Relaxed structures: Pm-3m CoAl(111) on I4/m Ti5Se4(110)

7 cells of CoAl(111) on 4 of Ti5Se4(110), with [1-21] along [001]; the film is strained by +1.0% and −2.0% in the plane and +0.4% along its normal. The learned potential PET-MAD placed the film on the substrate, for up to three pairs of terminations. DFT then relaxed up to 6 Å on each side of the interface, with the rest of the substrate held and the rest of the film rigid, and the same atoms of each slab alone.

The interface (56 Al, 56 Co, 32 Se and 40 Ti atoms), relaxed in r2SCAN+rVV10:
184
Lattice="6.9694 0 0 3.4847 13.6585 0 0 0 38.4" pbc="T T F"
Se 3.484 1.457 6.689
Se 6.968 1.457 6.689
Se 5.226 8.286 6.689
Se 8.711 8.286 6.689
Ti 3.483 6.422 6.994
Ti 6.968 6.422 6.994
Ti 5.225 13.251 6.994
Ti 8.71 13.251 6.994
Se 1.742 4.587 7.436
Se 5.226 4.587 7.436
Se 3.484 11.417 7.436
Se 6.969 11.417 7.436
Ti 1.742 2.245 8.461
Ti 5.227 2.245 8.461
Ti 3.484 9.075 8.461
Ti 6.969 9.075 8.461
Ti 3.486 0.012 8.966
Ti 6.97 0.012 8.966
Ti 5.228 6.841 8.966
Ti 8.713 6.841 8.966
Ti 3.484 4.64 9.37
Ti 6.969 4.64 9.37
Ti 5.227 11.469 9.37
Ti 8.711 11.469 9.37
Se 3.483 2.273 10.391
Se 6.968 2.273 10.391
Se 5.226 9.102 10.391
Se 8.71 9.102 10.391
Ti 1.742 0.447 11.125
Ti 5.227 0.447 11.125
Ti 3.485 7.276 11.125
Ti 6.969 7.276 11.125
Se 1.742 5.36 11.179
Se 5.227 5.36 11.179
Se 3.485 12.189 11.179
Se 6.969 12.189 11.179
Se 1.788 1.412 13.522
Se 5.285 1.393 13.512
Ti 5.151 6.325 13.533
Se 3.408 8.245 13.49
Se 6.915 8.225 13.497
Ti 7.016 13.15 13.539
Ti 1.683 6.318 13.562
Ti 3.541 13.151 13.578
Se 3.436 4.497 14.22
Se 6.858 4.506 14.241
Se 8.783 11.335 14.223
Se 5.273 11.351 14.275
Ti 3.595 2.112 15.321
Ti 5.176 8.927 15.257
Ti 8.586 8.967 15.338
Ti 7 2.126 15.373
Ti 3.383 6.753 15.712
Ti 6.84 6.776 15.773
Ti 5.321 13.63 15.78
Ti 8.858 13.567 15.763
Ti 1.658 4.523 16.055
Ti 7.105 11.35 16.11
Ti 5.112 4.479 16.198
Ti 3.492 11.389 16.193
Se 3.432 8.969 17.109
Se 1.915 2.274 17.222
Se 6.692 8.996 17.227
Se 5.357 2.089 17.289
Se 6.863 5.229 17.811
Se 3.174 5.348 17.843
Se 5.391 11.968 17.78
Ti 3.545 0.357 17.95
Se 8.895 12.178 18.107
Ti 5.018 7.028 18.38
Ti 0.768 0.493 18.624
Ti 8.538 8.274 18.736
Co 5.581 0.513 19.636
Co 2.153 2.339 19.609
Co 5.792 4.58 19.702
Co 6.042 8.468 19.693
Co 9.218 10.409 19.711
Co 2.541 6.553 19.758
Co 5.665 12.431 19.896
Al 6.904 2.567 20.396
Al 3.478 4.412 20.408
Al 7.099 6.459 20.413
Al 3.676 8.53 20.435
Al 6.993 10.475 20.45
Al 3.394 0.632 20.576
Al 3.448 12.305 20.567
Co 4.741 6.485 21.218
Co 1.085 0.624 21.312
Co 4.656 2.563 21.271
Co 1.207 4.504 21.267
Co 8.25 8.441 21.263
Co 4.72 10.411 21.34
Co 8.114 12.354 21.357
Al 5.8 0.635 22.108
Al 2.323 2.569 22.067
Al 5.855 4.529 22.07
Al 2.403 6.468 22.099
Al 5.893 8.43 22.089
Al 9.344 10.383 22.105
Al 5.823 12.346 22.199
Co 6.993 2.575 22.924
Co 3.533 4.519 22.914
Co 7.042 6.48 22.918
Co 3.555 8.427 22.93
Co 7.029 10.375 22.948
Co 3.504 0.643 22.975
Co 3.503 12.343 22.978
Al 1.187 0.639 23.746
Al 4.689 2.585 23.719
Al 1.211 4.523 23.707
Al 4.713 6.475 23.699
Al 8.201 8.423 23.727
Al 4.698 10.374 23.738
Al 8.17 12.333 23.751
Co 5.862 4.529 24.544
Co 5.849 0.63 24.567
Co 2.372 2.581 24.552
Co 2.388 6.472 24.55
Co 5.871 8.425 24.553
Co 9.348 10.378 24.561
Co 5.854 12.336 24.582
Al 3.544 0.625 25.373
Al 7.028 2.576 25.373
Al 3.544 4.528 25.373
Al 7.028 6.479 25.373
Al 3.544 8.43 25.373
Al 7.028 10.381 25.373
Al 3.544 12.332 25.373
Co 1.221 0.625 26.189
Co 4.705 2.576 26.189
Co 1.221 4.528 26.189
Co 4.705 6.479 26.189
Co 8.19 8.43 26.189
Co 4.705 10.381 26.189
Co 8.19 12.332 26.189
Al 5.872 0.625 26.993
Al 2.387 2.576 26.993
Al 5.872 4.527 26.993
Al 2.387 6.479 26.993
Al 5.872 8.43 26.993
Al 9.357 10.381 26.993
Al 5.872 12.332 26.993
Co 3.555 0.626 27.8
Co 7.04 2.577 27.8
Co 3.556 4.528 27.8
Co 7.04 6.48 27.8
Co 3.555 8.431 27.8
Co 7.04 10.382 27.8
Co 3.555 12.333 27.8
Al 1.235 0.626 28.622
Al 4.72 2.577 28.622
Al 1.235 4.528 28.622
Al 4.72 6.48 28.622
Al 8.204 8.431 28.622
Al 4.72 10.382 28.622
Al 8.204 12.333 28.622
Co 5.891 0.627 29.392
Co 2.407 2.578 29.392
Co 5.891 4.529 29.392
Co 2.407 6.48 29.392
Co 5.891 8.431 29.392
Co 9.376 10.383 29.392
Co 5.891 12.334 29.392
Al 3.566 0.626 30.317
Al 7.051 2.578 30.317
Al 3.566 4.529 30.317
Al 7.051 6.48 30.317
Al 3.566 8.431 30.317
Al 7.051 10.383 30.317
Al 3.566 12.334 30.317
Co 1.253 0.625 30.992
Co 4.738 2.576 30.992
Co 1.254 4.528 30.992
Co 4.738 6.479 30.992
Co 8.223 8.43 30.992
Co 4.738 10.381 30.992
Co 8.223 12.332 30.992
Al 5.902 0.627 31.839
Al 2.417 2.578 31.839
Al 5.901 4.529 31.839
Al 2.417 6.48 31.839
Al 5.902 8.431 31.839
Al 9.386 10.383 31.839
Al 5.902 12.334 31.839

The strained slab of Pm-3m CoAl(111) alone (56 Al and 56 Co atoms), relaxed in r2SCAN+rVV10:
112
Lattice="6.9694 0 0 3.4847 13.6585 0 0 0 25.6" pbc="T T F"
Co 5.794 0.556 6.776
Co 2.308 2.507 6.776
Co 5.793 4.459 6.776
Co 2.309 6.411 6.776
Co 5.794 8.361 6.776
Co 9.277 10.312 6.776
Co 5.793 12.265 6.776
Al 3.497 0.557 7.415
Al 6.981 2.508 7.415
Al 3.496 4.459 7.415
Al 6.982 6.41 7.415
Al 3.497 8.362 7.415
Al 6.981 10.313 7.415
Al 3.497 12.264 7.415
Co 1.181 0.557 8.245
Co 4.666 2.508 8.245
Co 1.181 4.459 8.245
Co 4.666 6.41 8.245
Co 8.15 8.362 8.245
Co 4.666 10.313 8.245
Co 8.15 12.264 8.245
Al 5.835 0.557 9.075
Al 2.351 2.508 9.075
Al 5.835 4.459 9.075
Al 2.351 6.41 9.075
Al 5.835 8.362 9.075
Al 9.32 10.313 9.075
Al 5.835 12.264 9.075
Co 3.515 0.557 9.904
Co 7 2.508 9.904
Co 3.515 4.459 9.904
Co 7 6.41 9.904
Co 3.515 8.362 9.904
Co 7 10.313 9.904
Co 3.515 12.264 9.904
Al 1.197 0.557 10.681
Al 4.682 2.508 10.681
Al 1.197 4.459 10.681
Al 4.682 6.411 10.681
Al 8.167 8.362 10.681
Al 4.682 10.313 10.681
Al 8.167 12.264 10.681
Co 5.847 0.557 11.524
Co 2.363 2.508 11.524
Co 5.848 4.459 11.524
Co 2.363 6.41 11.524
Co 5.847 8.362 11.524
Co 9.332 10.313 11.524
Co 5.847 12.264 11.524
Al 3.53 0.557 12.331
Al 7.015 2.508 12.331
Al 3.53 4.459 12.331
Al 7.015 6.411 12.331
Al 3.53 8.362 12.331
Al 7.015 10.313 12.331
Al 3.53 12.264 12.331
Co 1.207 0.557 13.148
Co 4.692 2.508 13.148
Co 1.207 4.459 13.148
Co 4.692 6.411 13.148
Co 8.177 8.362 13.148
Co 4.692 10.313 13.148
Co 8.177 12.264 13.148
Al 5.858 0.557 13.951
Al 2.374 2.508 13.951
Al 5.858 4.459 13.951
Al 2.374 6.41 13.951
Al 5.859 8.362 13.951
Al 9.343 10.313 13.951
Al 5.859 12.264 13.951
Co 3.542 0.558 14.758
Co 7.027 2.509 14.758
Co 3.542 4.46 14.758
Co 7.027 6.411 14.758
Co 3.542 8.363 14.758
Co 7.027 10.314 14.758
Co 3.542 12.265 14.758
Al 1.221 0.558 15.58
Al 4.706 2.509 15.58
Al 1.222 4.46 15.58
Al 4.706 6.411 15.58
Al 8.191 8.363 15.58
Al 4.706 10.314 15.58
Al 8.191 12.265 15.58
Co 5.878 0.558 16.35
Co 2.393 2.51 16.35
Co 5.878 4.461 16.35
Co 2.393 6.412 16.35
Co 5.878 8.363 16.35
Co 9.363 10.314 16.35
Co 5.878 12.266 16.35
Al 3.552 0.558 17.275
Al 7.037 2.509 17.275
Al 3.552 4.461 17.275
Al 7.037 6.412 17.275
Al 3.552 8.363 17.275
Al 7.037 10.314 17.275
Al 3.552 12.266 17.275
Co 1.24 0.557 17.95
Co 4.725 2.508 17.95
Co 1.24 4.46 17.95
Co 4.725 6.411 17.95
Co 8.21 8.362 17.95
Co 4.725 10.313 17.95
Co 8.21 12.264 17.95
Al 5.888 0.558 18.797
Al 2.403 2.51 18.797
Al 5.888 4.461 18.797
Al 2.403 6.412 18.797
Al 5.888 8.363 18.797
Al 9.373 10.314 18.797
Al 5.888 12.266 18.797

The interface (56 Al, 56 Co, 32 Se and 40 Ti atoms), relaxed in r2SCAN+rVV10:
184
Lattice="6.9694 0 0 3.4847 13.6585 0 0 0 38.4" pbc="T T F"
Se 3.484 1.457 6.55
Se 6.968 1.457 6.55
Se 5.226 8.286 6.55
Se 8.711 8.286 6.55
Ti 3.483 6.422 6.854
Ti 6.968 6.422 6.854
Ti 5.225 13.251 6.854
Ti 8.71 13.251 6.854
Se 1.742 4.587 7.297
Se 5.226 4.587 7.297
Se 3.484 11.417 7.297
Se 6.969 11.417 7.297
Ti 1.742 2.245 8.322
Ti 5.227 2.245 8.322
Ti 3.484 9.075 8.322
Ti 6.969 9.075 8.322
Ti 3.486 0.012 8.826
Ti 6.97 0.012 8.826
Ti 5.228 6.841 8.826
Ti 8.713 6.841 8.826
Ti 3.484 4.64 9.231
Ti 6.969 4.64 9.231
Ti 5.227 11.469 9.231
Ti 8.711 11.469 9.231
Se 3.483 2.273 10.251
Se 6.968 2.273 10.251
Se 5.226 9.102 10.251
Se 8.71 9.102 10.251
Ti 1.742 0.447 10.985
Ti 5.227 0.447 10.985
Se 1.742 5.36 11.04
Se 5.227 5.36 11.04
Ti 3.485 7.276 10.985
Ti 6.969 7.276 10.985
Se 3.485 12.189 11.04
Se 6.969 12.189 11.04
Se 1.783 1.492 13.344
Se 5.258 1.488 13.355
Ti 1.709 6.364 13.407
Ti 5.214 6.366 13.433
Se 3.457 8.259 13.351
Se 6.94 8.282 13.351
Ti 3.52 13.234 13.394
Ti 7.001 13.229 13.378
Se 5.251 11.392 14.035
Se 3.463 4.577 14.133
Se 8.751 11.402 14.064
Se 6.958 4.574 14.179
Ti 8.678 9.011 15.13
Ti 3.531 2.199 15.191
Ti 7.036 2.188 15.172
Ti 5.165 9.024 15.15
Ti 5.279 13.645 15.549
Ti 5.318 0.006 15.579
Ti 3.452 6.823 15.649
Ti 6.895 6.856 15.619
Ti 3.536 11.412 15.949
Ti 6.995 11.42 15.916
Ti 1.783 4.592 16.066
Ti 5.147 4.608 16.066
Se 3.394 9.076 17.041
Se 6.878 9.107 17.03
Se 1.796 2.189 17.09
Se 5.364 2.205 17.096
Se 6.882 5.335 17.718
Se 5.341 12.118 17.688
Se 8.76 12.137 17.696
Ti 3.616 0.445 17.784
Ti 8.526 7.3 17.816
Se 3.49 5.426 17.96
Ti 0.192 0.346 18.054
Ti 5.106 7.579 18.268
Al 6.032 2.15 19.896
Al 2.523 3.82 19.884
Al 6.114 9.911 19.888
Al 2.451 0.138 20.019
Al 6.265 5.87 20.01
Al 2.722 8.121 19.959
Al 9.695 11.763 19.953
Co 3.834 5.976 20.478
Co 7.34 7.916 20.623
Co 0.204 0.156 20.674
Co 3.755 2.027 20.755
Co 3.881 9.892 20.827
Co 7.254 11.845 20.792
Co 7.297 3.978 20.872
Al 4.933 4.003 21.424
Al 1.533 5.965 21.409
Al 5.019 7.894 21.403
Al 8.453 9.898 21.431
Al 4.926 0.112 21.455
Al 1.435 2.041 21.507
Al 4.963 11.842 21.491
Co 2.652 4.02 22.325
Co 2.659 7.914 22.325
Co 6.153 9.859 22.344
Co 2.612 0.116 22.39
Co 6.1 2.05 22.362
Co 6.137 5.956 22.355
Co 9.613 11.826 22.357
Al 0.304 0.113 23.141
Al 3.802 2.063 23.14
Al 3.821 5.966 23.073
Al 7.311 7.912 23.093
Al 7.295 11.816 23.146
Al 7.297 4.009 23.174
Al 3.826 9.864 23.156
Co 4.972 4.021 23.949
Co 8.473 5.969 23.94
Co 4.982 7.904 23.941
Co 4.966 0.107 23.971
Co 1.489 2.064 23.979
Co 8.468 9.86 23.954
Co 4.976 11.819 23.973
Al 2.655 0.11 24.783
Al 6.135 2.062 24.771
Al 2.664 4.021 24.761
Al 6.145 5.968 24.768
Al 2.664 7.909 24.761
Al 6.148 9.859 24.763
Al 9.626 11.816 24.771
Co 0.341 0.11 25.589
Co 3.826 2.061 25.589
Co 7.311 4.012 25.589
Co 3.826 5.963 25.589
Co 7.311 7.915 25.589
Co 3.826 9.866 25.589
Co 7.311 11.817 25.589
Al 4.987 0.11 26.405
Al 1.503 2.061 26.405
Al 4.987 4.012 26.405
Al 8.472 5.963 26.405
Al 4.987 7.915 26.405
Al 8.472 9.866 26.405
Al 4.987 11.817 26.405
Co 2.671 0.11 27.203
Co 6.156 2.062 27.203
Co 2.671 4.013 27.203
Co 6.156 5.964 27.203
Co 2.671 7.915 27.203
Co 6.156 9.866 27.203
Co 9.641 11.818 27.203
Al 0.351 0.11 28.038
Al 3.836 2.061 28.038
Al 7.32 4.013 28.038
Al 3.836 5.964 28.038
Al 7.32 7.915 28.038
Al 3.836 9.866 28.038
Al 7.32 11.818 28.038
Co 5.003 0.111 28.808
Co 1.518 2.062 28.808
Co 5.003 4.013 28.808
Co 8.488 5.964 28.808
Co 5.003 7.916 28.808
Co 8.488 9.867 28.808
Co 5.003 11.818 28.808
Al 2.682 0.11 29.64
Al 6.167 2.062 29.64
Al 2.682 4.013 29.64
Al 6.167 5.964 29.64
Al 2.682 7.915 29.64
Al 6.167 9.867 29.64
Al 9.651 11.818 29.64
Co 0.368 0.111 30.462
Co 3.852 2.062 30.462
Co 7.337 4.013 30.462
Co 3.852 5.964 30.462
Co 7.337 7.916 30.462
Co 3.852 9.867 30.462
Co 7.337 11.818 30.462
Al 5.022 0.111 31.311
Al 1.537 2.062 31.311
Al 5.022 4.013 31.311
Al 1.538 5.965 31.311
Al 5.022 7.916 31.311
Al 8.507 9.867 31.311
Al 5.022 11.818 31.311
Co 2.727 0.11 31.929
Co 6.212 2.061 31.929
Co 2.727 4.012 31.929
Co 6.212 5.964 31.929
Co 2.727 7.915 31.929
Co 6.212 9.866 31.929
Co 9.696 11.817 31.929

The strained slab of Pm-3m CoAl(111) alone (56 Al and 56 Co atoms), relaxed in r2SCAN+rVV10:
112
Lattice="6.9694 0 0 3.4847 13.6585 0 0 0 25.6" pbc="T T F"
Al 2.641 0.113 6.733
Al 6.127 2.064 6.733
Al 2.642 4.015 6.733
Al 6.126 5.966 6.733
Al 2.642 7.917 6.733
Al 6.126 9.869 6.733
Al 9.611 11.82 6.733
Co 0.323 0.113 7.634
Co 3.807 2.064 7.634
Co 7.292 4.015 7.634
Co 3.807 5.966 7.634
Co 7.292 7.918 7.634
Co 3.808 9.869 7.634
Co 7.292 11.82 7.634
Al 4.976 0.113 8.282
Al 1.492 2.064 8.283
Al 4.976 4.015 8.282
Al 8.461 5.966 8.282
Al 4.976 7.918 8.282
Al 8.461 9.869 8.282
Al 4.976 11.82 8.283
Co 2.651 0.113 9.228
Co 6.136 2.064 9.228
Co 2.651 4.015 9.228
Co 6.136 5.966 9.228
Co 2.651 7.917 9.228
Co 6.136 9.869 9.228
Co 9.62 11.82 9.228
Al 0.338 0.113 9.998
Al 3.822 2.064 9.998
Al 7.307 4.015 9.998
Al 3.822 5.966 9.998
Al 7.307 7.918 9.998
Al 3.822 9.869 9.998
Al 7.307 11.82 9.998
Co 4.986 0.113 10.835
Co 1.501 2.064 10.835
Co 4.986 4.015 10.835
Co 8.47 5.966 10.835
Co 4.986 7.918 10.835
Co 8.47 9.869 10.835
Co 4.986 11.82 10.835
Al 2.668 0.113 11.631
Al 6.152 2.064 11.631
Al 2.668 4.015 11.631
Al 6.152 5.967 11.631
Al 2.668 7.918 11.631
Al 6.152 9.869 11.631
Al 9.637 11.82 11.631
Co 0.349 0.113 12.457
Co 3.834 2.064 12.457
Co 7.319 4.016 12.457
Co 3.834 5.967 12.457
Co 7.319 7.918 12.457
Co 3.834 9.869 12.457
Co 7.319 11.82 12.457
Al 4.995 0.113 13.274
Al 1.511 2.064 13.274
Al 4.995 4.016 13.274
Al 8.48 5.967 13.274
Al 4.995 7.918 13.274
Al 8.48 9.869 13.274
Al 4.995 11.82 13.274
Co 2.679 0.114 14.071
Co 6.164 2.065 14.071
Co 2.679 4.016 14.071
Co 6.164 5.967 14.071
Co 2.679 7.919 14.071
Co 6.164 9.87 14.071
Co 9.649 11.821 14.071
Al 0.359 0.114 14.907
Al 3.844 2.065 14.907
Al 7.328 4.016 14.907
Al 3.844 5.967 14.907
Al 7.328 7.918 14.907
Al 3.844 9.87 14.907
Al 7.328 11.821 14.907
Co 5.011 0.114 15.677
Co 1.526 2.065 15.677
Co 5.011 4.016 15.677
Co 1.526 5.968 15.677
Co 5.011 7.919 15.677
Co 8.496 9.87 15.677
Co 5.011 11.821 15.677
Al 2.69 0.114 16.509
Al 6.175 2.065 16.509
Al 2.69 4.016 16.509
Al 6.175 5.967 16.509
Al 2.69 7.919 16.509
Al 6.175 9.87 16.509
Al 9.659 11.821 16.509
Co 0.376 0.114 17.331
Co 3.861 2.065 17.331
Co 7.345 4.017 17.331
Co 3.861 5.968 17.331
Co 7.345 7.919 17.331
Co 3.861 9.87 17.331
Co 7.345 11.821 17.331
Al 5.03 0.114 18.18
Al 1.546 2.066 18.18
Al 5.03 4.017 18.18
Al 1.546 5.968 18.18
Al 5.03 7.919 18.18
Al 8.515 9.87 18.18
Al 5.03 11.822 18.18
Co 2.735 0.113 18.798
Co 6.22 2.065 18.798
Co 2.735 4.016 18.798
Co 6.22 5.967 18.798
Co 2.735 7.918 18.798
Co 6.22 9.87 18.798
Co 9.704 11.821 18.798
